Relaxed structures from a DFT study of interstitial Ag in GaN (P63mc)

They can include metastable forms and reference structures, such as a clean host or a free molecule. Learned potentials proposed many of the starting structures, and made any amorphous part.

A periodic cell (AgGa150N150, charge +1), relaxed in DD-r2SCAN (18.4% exact exchange):
301
Lattice="15.8551 0 0 -7.9275 13.7309 0 0 0 15.4707" pbc="T T T"
Ga -0.009 1.817 0.002
Ga 3.171 1.831 0
Ga 6.348 1.818 -0.001
Ga 9.514 1.83 -0.001
Ga 12.681 1.829 0
Ga -1.612 4.579 0.002
Ga 7.942 4.578 -0.001
Ga 11.098 4.578 0.002
Ga -3.179 7.327 0
Ga -0.019 7.334 0.002
Ga 6.342 7.322 0
Ga 9.51 7.323 0
Ga -4.758 10.07 0.001
Ga -1.593 10.073 0
Ga 1.57 10.09 0.002
Ga 4.764 10.083 0.002
Ga 7.93 10.071 0.001
Ga -6.343 12.812 0.001
Ga -3.173 12.817 0
Ga -0.002 12.814 0.002
Ga 3.17 12.819 0
Ga 6.341 12.816 0.001
Ag 3.811 5.122 0.906
N -0.002 1.828 1.946
N 6.346 1.834 1.94
N 9.512 1.831 1.943
N 12.683 1.831 1.942
N -1.593 4.578 1.943
N 7.927 4.571 1.94
N 11.098 4.578 1.943
N -3.174 7.325 1.942
N -0.002 7.324 1.946
N 9.507 7.32 1.944
N -4.757 10.069 1.943
N -1.588 10.07 1.942
N 1.581 10.075 1.943
N 4.757 10.072 1.946
N 7.93 10.072 1.943
N -6.343 12.811 1.943
N -3.172 12.822 1.944
N -0.002 12.814 1.943
N 3.17 12.816 1.942
N 6.342 12.815 1.943
N 3.166 1.828 1.951
N 1.575 4.562 1.957
N 3.178 7.339 1.957
N 6.342 7.328 1.951
Ga 1.578 0.901 2.584
Ga 4.762 0.918 2.59
Ga 7.93 0.91 2.58
Ga 11.098 0.915 2.577
Ga 14.264 0.913 2.58
Ga -0.022 3.655 2.59
Ga 9.519 3.661 2.58
Ga 12.678 3.659 2.579
N 4.785 4.56 2.629
Ga -1.592 6.408 2.579
Ga 1.572 6.415 2.606
Ga 7.928 6.401 2.59
Ga 11.097 6.408 2.577
Ga -3.173 9.155 2.578
Ga -0.004 9.159 2.579
Ga 3.166 9.176 2.59
Ga 6.35 9.167 2.584
Ga 9.514 9.153 2.578
Ga -4.756 11.899 2.578
Ga -1.587 11.9 2.577
Ga 1.584 11.906 2.579
Ga 4.756 11.905 2.58
Ga 7.926 11.9 2.578
Ga 6.394 3.631 2.666
Ga 3.125 3.567 2.777
Ga 4.815 6.495 2.777
N 1.581 0.904 4.529
N 4.756 0.917 4.538
N 7.932 0.904 4.524
N 11.1 0.914 4.519
N 14.268 0.914 4.522
N -0.013 3.661 4.532
N 9.525 3.662 4.524
N 12.684 3.659 4.52
N -1.588 6.408 4.521
N 1.587 6.407 4.546
N 7.925 6.407 4.538
N 11.1 6.408 4.519
N -3.171 9.154 4.52
N -0.002 9.155 4.521
N 3.164 9.164 4.532
N 6.349 9.163 4.529
N 9.514 9.155 4.521
N -4.757 11.898 4.521
N -1.585 11.898 4.519
N 1.587 11.901 4.52
N 4.756 11.902 4.522
N 7.926 11.901 4.52
N 6.408 3.623 4.621
N 3.108 3.618 4.678
N 4.762 6.484 4.678
Ga 4.769 4.569 5.097
Ga -0.004 1.826 5.159
Ga 3.159 1.788 5.221
Ga 6.356 1.808 5.196
Ga 9.516 1.829 5.151
Ga 12.683 1.829 5.154
Ga -1.596 4.578 5.158
Ga 1.55 4.581 5.214
Ga 7.954 4.576 5.196
Ga 11.105 4.578 5.154
Ga -3.173 7.325 5.155
Ga -0.009 7.328 5.159
Ga 9.519 7.325 5.154
Ga 3.149 7.351 5.214
Ga 6.373 7.354 5.221
Ga -4.755 10.068 5.155
Ga -1.588 10.069 5.155
Ga 1.579 10.077 5.158
Ga 4.758 10.074 5.159
Ga 7.934 10.076 5.157
Ga -6.345 12.806 5.157
Ga -3.17 12.808 5.154
Ga 0.002 12.809 5.154
Ga 3.171 12.816 5.154
Ga 6.341 12.815 5.156
N -0.003 1.827 7.102
N 6.346 1.815 7.136
N 9.518 1.827 7.095
N 12.684 1.83 7.098
N -1.59 4.579 7.101
N 1.571 4.582 7.149
N 4.76 4.575 7.103
N 7.942 4.581 7.136
N 11.104 4.579 7.097
N -3.172 7.325 7.098
N -0.01 7.328 7.1
N 3.159 7.333 7.149
N 9.522 7.328 7.097
N -4.756 10.068 7.099
N -1.588 10.068 7.098
N 1.581 10.072 7.101
N 4.757 10.073 7.101
N 7.932 10.072 7.1
N -6.343 12.809 7.1
N -3.171 12.804 7.097
N 0 12.809 7.097
N 3.171 12.815 7.098
N 6.343 12.815 7.1
N 3.168 1.812 7.152
N 6.357 7.334 7.152
Ga 1.571 0.902 7.741
Ga 4.76 0.893 7.74
Ga 7.942 0.904 7.731
Ga 11.102 0.913 7.731
Ga 14.266 0.913 7.732
Ga -0.017 3.654 7.739
Ga 3.178 3.663 7.729
Ga 6.342 3.661 7.726
Ga 9.53 3.654 7.731
Ga 12.683 3.66 7.731
Ga -1.591 6.409 7.732
Ga 1.567 6.418 7.744
Ga 4.758 6.4 7.729
Ga 7.948 6.415 7.74
Ga 11.102 6.408 7.731
Ga -3.172 9.154 7.732
Ga -0.004 9.158 7.732
Ga 3.169 9.172 7.739
Ga 6.346 9.173 7.741
Ga 9.516 9.156 7.733
Ga -4.758 11.896 7.733
Ga -1.584 11.896 7.731
Ga 1.586 11.901 7.731
Ga 4.757 11.904 7.732
Ga 7.927 11.9 7.734
N 1.571 0.905 9.679
N 4.757 0.895 9.675
N 7.946 0.903 9.67
N 11.103 0.913 9.677
N 14.266 0.912 9.678
N -0.016 3.652 9.679
N 3.174 3.662 9.705
N 6.349 3.657 9.701
N 9.533 3.651 9.67
N 12.684 3.658 9.675
N -1.591 6.408 9.677
N 1.568 6.417 9.68
N 4.757 6.405 9.705
N 7.945 6.417 9.675
N 11.101 6.407 9.677
N -3.172 9.154 9.678
N -0.003 9.157 9.677
N 3.171 9.172 9.679
N 6.344 9.171 9.679
N 9.514 9.156 9.679
N -4.759 11.898 9.679
N -1.584 11.898 9.677
N 1.588 11.901 9.675
N 4.757 11.904 9.678
N 7.926 11.901 9.679
Ga -0.008 1.823 10.311
Ga 3.166 1.801 10.273
Ga 6.351 1.795 10.265
Ga 9.522 1.825 10.31
Ga 12.684 1.829 10.31
Ga -1.596 4.579 10.307
Ga 1.558 4.586 10.271
Ga 4.765 4.572 10.296
Ga 7.963 4.587 10.265
Ga 11.107 4.578 10.308
Ga -3.173 7.326 10.311
Ga -0.016 7.332 10.311
Ga 3.149 7.342 10.271
Ga 6.365 7.341 10.273
Ga 9.526 7.331 10.314
Ga -4.756 10.069 10.312
Ga -1.589 10.069 10.311
Ga 1.578 10.077 10.307
Ga 4.759 10.08 10.311
Ga 7.933 10.075 10.314
Ga -6.345 12.807 10.314
Ga -3.171 12.8 10.314
Ga 0.003 12.807 10.308
Ga 3.172 12.816 10.31
Ga 6.342 12.815 10.311
N 3.163 1.784 12.214
N 6.357 1.764 12.205
N 1.535 4.595 12.215
N 7.992 4.597 12.205
N 3.13 7.357 12.215
N 6.378 7.353 12.214
N -0.002 1.826 12.257
N 9.515 1.829 12.257
N 12.685 1.831 12.256
N -1.599 4.583 12.251
N 11.112 4.582 12.253
N -3.174 7.327 12.256
N -0.015 7.331 12.255
N 9.52 7.328 12.259
N -4.757 10.069 12.257
N -1.591 10.07 12.256
N 1.573 10.078 12.251
N 4.759 10.073 12.257
N 7.935 10.075 12.258
N -6.344 12.806 12.258
N -3.173 12.806 12.259
N 0.002 12.8 12.253
N 3.171 12.815 12.256
N 6.343 12.815 12.257
N 4.776 4.565 12.359
Ga 3.048 3.594 12.744
Ga 6.515 3.562 12.727
Ga 4.753 6.547 12.744
Ga 1.572 0.894 12.891
Ga 4.756 0.9 12.881
Ga 7.949 0.883 12.89
Ga 11.103 0.912 12.891
Ga 14.264 0.911 12.891
Ga -0.037 3.655 12.871
Ga 9.551 3.659 12.89
Ga 12.683 3.659 12.89
Ga -1.596 6.411 12.891
Ga 1.564 6.42 12.868
Ga 7.94 6.415 12.881
Ga 11.102 6.41 12.892
Ga -3.174 9.155 12.891
Ga -0.009 9.16 12.891
Ga 3.158 9.189 12.871
Ga 6.354 9.176 12.891
Ga 9.517 9.157 12.894
Ga -4.758 11.894 12.894
Ga -1.587 11.895 12.892
Ga 1.587 11.902 12.89
Ga 4.757 11.906 12.891
Ga 7.926 11.901 12.894
Ga 4.868 4.512 14.447
N 3.111 3.619 14.694
N 6.457 3.595 14.699
N 4.763 6.48 14.694
N 1.585 0.915 14.837
N 4.756 0.925 14.828
N 7.931 0.908 14.832
N 11.098 0.915 14.834
N 14.265 0.912 14.835
N -0.041 3.646 14.818
N 9.521 3.662 14.832
N 12.676 3.659 14.833
N -1.593 6.408 14.836
N 1.571 6.416 14.82
N 7.918 6.403 14.828
N 11.094 6.408 14.836
N -3.174 9.155 14.835
N -0.004 9.16 14.836
N 3.163 9.196 14.818
N 6.342 9.154 14.837
N 9.511 9.153 14.837
N -4.757 11.902 14.837
N -1.588 11.904 14.836
N 1.584 11.908 14.833
N 4.757 11.905 14.835
N 7.926 11.901 14.837
Ga 1.497 4.565 15.429
Ga 3.137 7.405 15.429

A periodic cell (AgGa150N150, charge +2, net moment 1 μB), relaxed in r2SCAN:
301
Lattice="15.919 0 0 -7.9595 13.7863 0 0 0 15.5531" pbc="T T T"
Ga 6.38 1.846 0
Ga 9.555 1.841 0
Ga 12.727 1.843 0
Ga -0.026 1.853 0.004
Ga -1.6 4.599 0
Ga 1.571 4.625 0.002
Ga 4.788 4.618 0.003
Ga 7.966 4.6 0.001
Ga 11.143 4.595 0
Ga -3.185 7.347 0
Ga 9.55 7.345 0.001
Ga -0.002 7.351 0.001
Ga 3.184 7.357 -0.001
Ga 6.367 7.353 0.001
Ga -4.777 10.095 0
Ga 4.772 10.107 -0.001
Ga 7.946 10.088 0.003
Ga 3.184 12.869 0.001
Ga 6.331 12.87 0.002
Ag -4.242 13.478 0.916
N -1.586 10.104 1.949
N 0.008 12.864 1.949
N -0.004 1.84 1.956
N 6.374 1.842 1.961
N 9.549 1.836 1.953
N 12.734 1.839 1.951
N 3.192 1.85 1.969
N -1.594 4.595 1.951
N 1.589 4.597 1.952
N 4.779 4.597 1.955
N 7.965 4.597 1.952
N 11.144 4.595 1.951
N 0 7.348 1.951
N 9.552 7.347 1.952
N -3.183 7.355 1.953
N 3.184 7.352 1.951
N 6.369 7.352 1.952
N -4.777 10.102 1.961
N 1.593 10.109 1.952
N 4.776 10.11 1.951
N 7.959 10.106 1.955
N -6.374 12.853 1.969
N 3.188 12.869 1.951
N 6.365 12.868 1.952
N -3.138 12.84 2.545
Ga 1.561 0.936 2.633
Ga 7.972 0.916 2.606
Ga 11.145 0.92 2.592
Ga 14.317 0.92 2.597
Ga -0.006 3.684 2.597
Ga 3.182 3.71 2.61
Ga 6.381 3.698 2.6
Ga 9.556 3.677 2.593
Ga 12.734 3.677 2.593
Ga -1.592 6.431 2.592
Ga 1.593 6.439 2.595
Ga 4.777 6.442 2.595
Ga 7.959 6.434 2.594
Ga 11.145 6.429 2.593
Ga -3.176 9.181 2.606
Ga 0.012 9.177 2.594
Ga 3.186 9.189 2.591
Ga 6.361 9.186 2.595
Ga 9.539 9.168 2.6
Ga 1.61 11.944 2.594
Ga 4.772 11.944 2.595
Ga 7.929 11.933 2.61
Ga -1.499 11.894 2.662
Ga 4.844 1.038 2.787
Ga -4.844 11.829 2.787
N 11.144 0.919 4.542
N 14.325 0.919 4.545
N -0.001 3.678 4.545
N 9.552 3.677 4.544
N 12.735 3.676 4.543
N -1.592 6.432 4.542
N 1.593 6.435 4.543
N 4.775 6.435 4.544
N 7.958 6.434 4.543
N 11.143 6.432 4.544
N 0 9.188 4.546
N 3.184 9.19 4.541
N 6.366 9.19 4.544
N 1.594 11.95 4.546
N 4.774 11.946 4.543
N 1.592 0.919 4.573
N 7.957 0.92 4.559
N 3.18 3.682 4.556
N 6.371 3.68 4.552
N -3.186 9.193 4.559
N 9.55 9.186 4.552
N -1.564 11.932 4.619
N 7.953 11.948 4.556
N 4.779 0.962 4.686
N -4.812 11.923 4.686
Ga -0.015 1.846 5.194
Ga 9.561 1.843 5.185
Ga 12.733 1.841 5.185
Ga 3.159 1.865 5.243
Ga 6.401 1.867 5.248
Ga -1.596 4.596 5.185
Ga 1.584 4.604 5.189
Ga 4.778 4.603 5.191
Ga 7.967 4.602 5.186
Ga 11.145 4.594 5.184
Ga -3.184 7.341 5.185
Ga 0 7.347 5.183
Ga 9.549 7.343 5.186
Ga 3.184 7.354 5.184
Ga 6.367 7.353 5.185
Ga -4.784 10.066 5.248
Ga -1.586 10.086 5.217
Ga 1.595 10.108 5.181
Ga 4.774 10.108 5.184
Ga 7.954 10.104 5.191
Ga -6.404 12.874 5.243
Ga -3.176 12.862 5.22
Ga 0.024 12.874 5.217
Ga 3.188 12.869 5.183
Ga 6.356 12.869 5.189
N -0.008 1.842 7.14
N 9.557 1.842 7.135
N 12.734 1.84 7.135
N -1.594 4.595 7.135
N 1.588 4.598 7.138
N 4.776 4.599 7.14
N 7.963 4.598 7.137
N 11.144 4.595 7.136
N -3.184 7.345 7.135
N -0.001 7.349 7.133
N 9.551 7.348 7.137
N 3.184 7.353 7.135
N 6.368 7.352 7.136
N 1.595 10.108 7.131
N 4.775 10.11 7.135
N 7.956 10.107 7.14
N 3.186 12.869 7.133
N 6.363 12.869 7.138
N 3.176 1.845 7.183
N 6.376 1.846 7.184
N -4.779 10.098 7.184
N -1.591 10.104 7.164
N -6.378 12.87 7.183
N -3.182 12.866 7.177
N 0.006 12.869 7.164
Ga 1.574 0.929 7.79
Ga 4.776 0.922 7.795
Ga 7.978 0.926 7.783
Ga 11.147 0.92 7.774
Ga 14.32 0.92 7.776
Ga -0.005 3.682 7.776
Ga 3.181 3.696 7.783
Ga 6.371 3.696 7.784
Ga 9.554 3.679 7.776
Ga 12.734 3.677 7.775
Ga -1.591 6.43 7.774
Ga 1.592 6.437 7.773
Ga 4.775 6.44 7.775
Ga 7.958 6.434 7.776
Ga 11.142 6.429 7.776
Ga -3.181 9.171 7.783
Ga 0.014 9.181 7.772
Ga 3.187 9.189 7.773
Ga 6.362 9.188 7.775
Ga 9.536 9.177 7.784
Ga -4.778 11.946 7.795
Ga -1.586 11.944 7.791
Ga 1.607 11.94 7.772
Ga 4.773 11.946 7.773
Ga 7.941 11.94 7.783
N 1.577 0.927 9.734
N 7.973 0.926 9.727
N 11.145 0.919 9.727
N 14.322 0.92 9.728
N -0.003 3.68 9.728
N 3.183 3.692 9.731
N 6.369 3.691 9.73
N 9.552 3.679 9.729
N 12.734 3.677 9.728
N -1.591 6.432 9.727
N 1.594 6.436 9.724
N 4.776 6.438 9.727
N 7.958 6.434 9.728
N 11.141 6.432 9.729
N -3.183 9.175 9.727
N 0.015 9.181 9.72
N 3.186 9.189 9.726
N 6.364 9.188 9.727
N 9.539 9.182 9.73
N 1.607 11.94 9.72
N 4.775 11.945 9.724
N 7.945 11.94 9.731
N 4.776 0.917 9.769
N -4.774 11.948 9.769
N -1.585 11.944 9.763
Ga 3.161 1.859 10.336
Ga 6.393 1.858 10.338
Ga -4.781 10.078 10.338
Ga -1.583 10.073 10.331
Ga -6.397 12.876 10.336
Ga 0.036 12.878 10.331
Ga -0.018 1.848 10.367
Ga 9.565 1.846 10.369
Ga 12.732 1.841 10.366
Ga -1.596 4.596 10.366
Ga 1.583 4.605 10.361
Ga 4.779 4.607 10.365
Ga 7.966 4.602 10.369
Ga 11.144 4.595 10.367
Ga -3.184 7.337 10.369
Ga 0.002 7.345 10.362
Ga 9.549 7.343 10.369
Ga 3.184 7.354 10.364
Ga 6.367 7.353 10.366
Ga 1.6 10.105 10.364
Ga 4.775 10.108 10.364
Ga 7.951 10.101 10.365
Ga -3.176 12.862 10.363
Ga 3.192 12.869 10.362
Ga 6.355 12.87 10.361
N -0.014 1.846 12.32
N 9.558 1.843 12.322
N 12.732 1.842 12.32
N 3.146 1.871 12.292
N 6.403 1.867 12.289
N -1.597 4.596 12.32
N 1.578 4.605 12.314
N 4.78 4.6 12.32
N 7.967 4.601 12.322
N 11.144 4.595 12.32
N -3.185 7.344 12.322
N 0.001 7.339 12.315
N 9.55 7.343 12.322
N 3.184 7.352 12.319
N 6.369 7.352 12.32
N -1.579 10.047 12.279
N -4.783 10.064 12.289
N 1.594 10.109 12.319
N 4.776 10.11 12.319
N 7.957 10.103 12.32
N -6.416 12.883 12.292
N 0.061 12.887 12.279
N 3.196 12.873 12.315
N 6.352 12.874 12.314
N -3.166 12.856 12.441
Ga 4.775 1.054 12.821
Ga -4.893 11.881 12.821
Ga -1.424 11.851 12.81
Ga 1.568 0.932 12.937
Ga 3.172 3.719 12.933
Ga 7.916 11.937 12.933
Ga 7.976 0.928 12.953
Ga 11.147 0.922 12.96
Ga 14.315 0.923 12.958
Ga -0.009 3.684 12.958
Ga 6.38 3.702 12.961
Ga 9.556 3.68 12.961
Ga 12.733 3.678 12.959
Ga -1.592 6.428 12.96
Ga 1.593 6.437 12.957
Ga 4.777 6.442 12.958
Ga 7.958 6.434 12.962
Ga 11.142 6.427 12.961
Ga -3.184 9.172 12.953
Ga 0.023 9.159 12.959
Ga 3.189 9.188 12.958
Ga 6.36 9.185 12.958
Ga 9.535 9.167 12.961
Ga 1.631 11.944 12.959
Ga 4.773 11.945 12.957
Ga -3.076 12.805 14.558
N 4.786 0.991 14.799
N -4.833 11.903 14.799
N -1.483 11.885 14.803
N 1.578 0.927 14.903
N 7.954 0.916 14.91
N 11.14 0.919 14.913
N 14.321 0.918 14.914
N -0.002 3.682 14.914
N 3.176 3.736 14.891
N 6.368 3.679 14.917
N 9.55 3.676 14.914
N 12.733 3.677 14.912
N -1.593 6.436 14.913
N 1.59 6.445 14.91
N 4.776 6.441 14.911
N 7.958 6.434 14.914
N 11.143 6.434 14.914
N -3.184 9.197 14.91
N 0.005 9.183 14.91
N 3.183 9.191 14.91
N 6.361 9.186 14.911
N 9.549 9.189 14.917
N 1.6 11.947 14.91
N 4.764 11.944 14.91
N 7.903 11.924 14.891
Ga 3.141 1.952 15.496
Ga -6.488 12.847 15.496
Ga -1.584 10.087 15.551
Ga 1.596 10.107 15.551
Ga 0.024 12.871 15.551

A periodic cell (AgGa150N150, charge +1), relaxed in r2SCAN:
301
Lattice="15.919 0 0 -7.9595 13.7863 0 0 0 15.5531" pbc="T T T"
Ga -0.008 1.825 0.004
Ga 3.184 1.837 0
Ga 6.374 1.822 0
Ga 9.553 1.837 -0.001
Ga 12.732 1.837 0.001
Ga -1.618 4.598 0.003
Ga 7.976 4.597 0
Ga 11.144 4.597 0.003
Ga -3.192 7.357 0.001
Ga -0.02 7.364 0.003
Ga 6.369 7.353 0
Ga 9.549 7.353 0.002
Ga -4.777 10.11 0.002
Ga -1.6 10.114 0.001
Ga 1.576 10.13 0.003
Ga 4.783 10.123 0.004
Ga 7.962 10.112 0.002
Ga -6.369 12.863 0.002
Ga -3.186 12.868 0.002
Ga -0.001 12.865 0.003
Ga 3.183 12.87 0.001
Ga 6.367 12.867 0.002
Ag 3.834 5.139 0.916
N 6.371 1.84 1.948
N 7.959 4.59 1.948
N -0.003 1.835 1.956
N 3.178 1.833 1.96
N 9.55 1.838 1.952
N 12.734 1.838 1.952
N -1.601 4.596 1.952
N 1.577 4.582 1.969
N 11.143 4.597 1.952
N -3.187 7.354 1.952
N -0.004 7.355 1.955
N 3.188 7.372 1.969
N 6.369 7.359 1.96
N 9.546 7.35 1.954
N -4.777 10.11 1.952
N -1.595 10.111 1.952
N 1.586 10.117 1.952
N 4.776 10.113 1.956
N 7.963 10.113 1.953
N -6.369 12.862 1.953
N -3.185 12.873 1.954
N -0.002 12.866 1.952
N 3.183 12.868 1.952
N 6.367 12.867 1.953
Ga 1.583 0.904 2.599
Ga 4.781 0.921 2.605
Ga 7.963 0.914 2.595
Ga 11.143 0.919 2.592
Ga 14.322 0.916 2.594
Ga -0.025 3.669 2.606
Ga 9.557 3.676 2.595
Ga 12.729 3.674 2.594
Ga -1.6 6.435 2.594
Ga 1.576 6.442 2.622
Ga 7.96 6.427 2.605
Ga 11.142 6.434 2.592
Ga -3.186 9.192 2.593
Ga -0.005 9.196 2.594
Ga 3.177 9.216 2.606
Ga 6.376 9.205 2.599
Ga 9.552 9.19 2.593
Ga -4.775 11.947 2.593
Ga -1.594 11.948 2.592
Ga 7.958 11.949 2.593
Ga 1.59 11.954 2.594
Ga 4.775 11.954 2.594
Ga 6.422 3.644 2.678
N 4.805 4.578 2.65
Ga 3.133 3.58 2.79
Ga 4.834 6.525 2.79
N 7.964 0.908 4.547
N 11.145 0.918 4.542
N 14.325 0.918 4.545
N 9.563 3.677 4.547
N 12.734 3.674 4.544
N -1.595 6.434 4.545
N 11.145 6.434 4.543
N -3.184 9.191 4.544
N -0.002 9.193 4.545
N 9.552 9.192 4.544
N -4.776 11.946 4.544
N -1.592 11.946 4.543
N 1.593 11.95 4.544
N 7.957 11.949 4.544
N 4.775 11.95 4.545
N 1.586 0.908 4.552
N 4.775 0.921 4.561
N 6.434 3.637 4.641
N -0.014 3.676 4.556
N 1.593 6.433 4.57
N 7.957 6.432 4.561
N 3.177 9.203 4.556
N 6.374 9.201 4.552
N 3.119 3.633 4.699
N 4.781 6.511 4.699
Ga 4.788 4.588 5.123
Ga -0.004 1.834 5.187
Ga 3.172 1.796 5.249
Ga 6.381 1.815 5.224
Ga 9.554 1.836 5.179
Ga 12.734 1.837 5.183
Ga -1.603 4.597 5.187
Ga 1.555 4.599 5.242
Ga 7.986 4.594 5.224
Ga 11.149 4.597 5.182
Ga -3.186 7.355 5.183
Ga -0.01 7.358 5.188
Ga 3.162 7.382 5.242
Ga 6.398 7.384 5.249
Ga 9.557 7.355 5.182
Ga -4.775 10.109 5.184
Ga -1.595 10.11 5.183
Ga 1.585 10.119 5.187
Ga 4.777 10.115 5.187
Ga 7.966 10.117 5.185
Ga -6.371 12.857 5.185
Ga -3.183 12.86 5.182
Ga 0.002 12.861 5.182
Ga 3.184 12.868 5.183
Ga 6.367 12.867 5.184
N -0.004 1.835 7.138
N 9.556 1.835 7.131
N 12.735 1.838 7.136
N -1.597 4.597 7.138
N 4.779 4.593 7.137
N 11.149 4.598 7.134
N -3.185 7.355 7.135
N -0.01 7.358 7.138
N 9.561 7.358 7.134
N -4.775 10.109 7.136
N -1.594 10.109 7.135
N 1.588 10.113 7.138
N 4.776 10.114 7.138
N 7.964 10.113 7.137
N -6.369 12.861 7.137
N -3.184 12.856 7.134
N 0 12.861 7.134
N 3.184 12.867 7.136
N 6.368 12.867 7.137
N 3.181 1.819 7.188
N 6.371 1.823 7.172
N 1.577 4.601 7.185
N 7.974 4.6 7.172
N 3.171 7.362 7.185
N 6.382 7.364 7.188
Ga 1.577 0.906 7.783
Ga 4.779 0.897 7.782
Ga 7.974 0.908 7.773
Ga 11.146 0.917 7.773
Ga 14.323 0.916 7.775
Ga -0.017 3.668 7.781
Ga 3.191 3.678 7.77
Ga 6.367 3.677 7.767
Ga 9.568 3.669 7.773
Ga 12.734 3.674 7.773
Ga -1.598 6.435 7.775
Ga 1.573 6.444 7.786
Ga 4.777 6.426 7.77
Ga 7.98 6.441 7.782
Ga 11.147 6.434 7.774
Ga -3.185 9.191 7.775
Ga -0.004 9.195 7.775
Ga 3.182 9.209 7.781
Ga 6.371 9.21 7.783
Ga 9.554 9.193 7.775
Ga -4.777 11.944 7.775
Ga -1.591 11.944 7.774
Ga 1.593 11.95 7.773
Ga 7.959 11.948 7.776
Ga 4.776 11.952 7.775
N 1.577 0.908 9.729
N 4.776 0.899 9.725
N 7.978 0.907 9.721
N 11.147 0.916 9.727
N 14.324 0.916 9.728
N -0.016 3.667 9.729
N 6.375 3.672 9.75
N 9.571 3.666 9.721
N 12.735 3.673 9.726
N -1.597 6.434 9.728
N 1.574 6.443 9.729
N 7.977 6.443 9.725
N 11.146 6.433 9.728
N -3.185 9.191 9.728
N -0.003 9.194 9.728
N 3.184 9.209 9.729
N 6.369 9.208 9.729
N 9.552 9.193 9.73
N -4.778 11.946 9.73
N -1.591 11.946 9.728
N 1.595 11.949 9.726
N 7.958 11.949 9.729
N 4.776 11.952 9.728
N 3.186 3.676 9.754
N 4.777 6.431 9.754
Ga 3.179 1.809 10.328
Ga 6.377 1.802 10.32
Ga 1.565 4.604 10.326
Ga 7.995 4.605 10.32
Ga 3.162 7.371 10.326
Ga 6.391 7.371 10.328
Ga -0.008 1.831 10.367
Ga 9.56 1.833 10.365
Ga 12.735 1.836 10.366
Ga -1.602 4.597 10.363
Ga 4.784 4.59 10.351
Ga 11.152 4.596 10.364
Ga -3.186 7.355 10.367
Ga -0.016 7.362 10.367
Ga 9.564 7.36 10.37
Ga -4.775 10.109 10.368
Ga -1.595 10.11 10.367
Ga 1.585 10.117 10.363
Ga 4.778 10.12 10.367
Ga 7.965 10.116 10.37
Ga -6.37 12.859 10.37
Ga -3.184 12.852 10.37
Ga 0.003 12.858 10.364
Ga 3.185 12.867 10.366
Ga 6.367 12.867 10.367
N -0.002 1.833 12.321
N 3.176 1.79 12.278
N 6.382 1.77 12.268
N 9.554 1.836 12.321
N 12.736 1.838 12.32
N -1.605 4.602 12.316
N 1.542 4.614 12.278
N 8.026 4.616 12.268
N 11.158 4.601 12.317
N -3.187 7.356 12.321
N -0.015 7.361 12.319
N 3.142 7.386 12.278
N 6.405 7.383 12.278
N 9.558 7.358 12.323
N -4.776 10.11 12.321
N -1.597 10.11 12.321
N 1.58 10.118 12.316
N 4.779 10.113 12.321
N 7.966 10.116 12.323
N -6.37 12.858 12.323
N -3.185 12.858 12.323
N 0.002 12.852 12.317
N 3.184 12.866 12.32
N 6.368 12.866 12.321
N 4.796 4.583 12.423
Ga 3.062 3.61 12.812
Ga 6.541 3.576 12.794
Ga 4.772 6.572 12.812
Ga -0.036 3.67 12.941
Ga 1.571 6.445 12.937
Ga 3.171 9.224 12.941
Ga 1.579 0.898 12.961
Ga 4.775 0.904 12.95
Ga 7.981 0.887 12.959
Ga 11.148 0.916 12.96
Ga 14.322 0.915 12.961
Ga 9.59 3.673 12.959
Ga 12.735 3.674 12.96
Ga -1.602 6.437 12.96
Ga 7.972 6.441 12.95
Ga 11.147 6.436 12.962
Ga -3.186 9.192 12.961
Ga -0.009 9.197 12.96
Ga 6.379 9.213 12.961
Ga 9.555 9.194 12.963
Ga -4.777 11.942 12.963
Ga -1.593 11.943 12.962
Ga 1.593 11.949 12.96
Ga 7.958 11.949 12.964
Ga 4.777 11.954 12.961
Ga 4.893 4.528 14.534
N 3.121 3.63 14.77
N 6.49 3.605 14.775
N 4.784 6.51 14.77
N 1.591 0.918 14.915
N 4.775 0.928 14.906
N 7.964 0.91 14.91
N 11.143 0.919 14.912
N 14.323 0.916 14.913
N -0.04 3.662 14.897
N 9.561 3.676 14.91
N 12.728 3.673 14.911
N -1.6 6.434 14.914
N 1.576 6.443 14.897
N 7.951 6.429 14.906
N 11.139 6.434 14.914
N -3.187 9.192 14.913
N -0.004 9.197 14.914
N 3.176 9.232 14.897
N 6.368 9.192 14.915
N 9.549 9.19 14.915
N -4.776 11.95 14.916
N 7.958 11.949 14.915
N -1.595 11.951 14.914
N 1.59 11.956 14.911
N 4.776 11.952 14.913
Ga 1.506 4.586 15.515
Ga 3.149 7.432 15.515
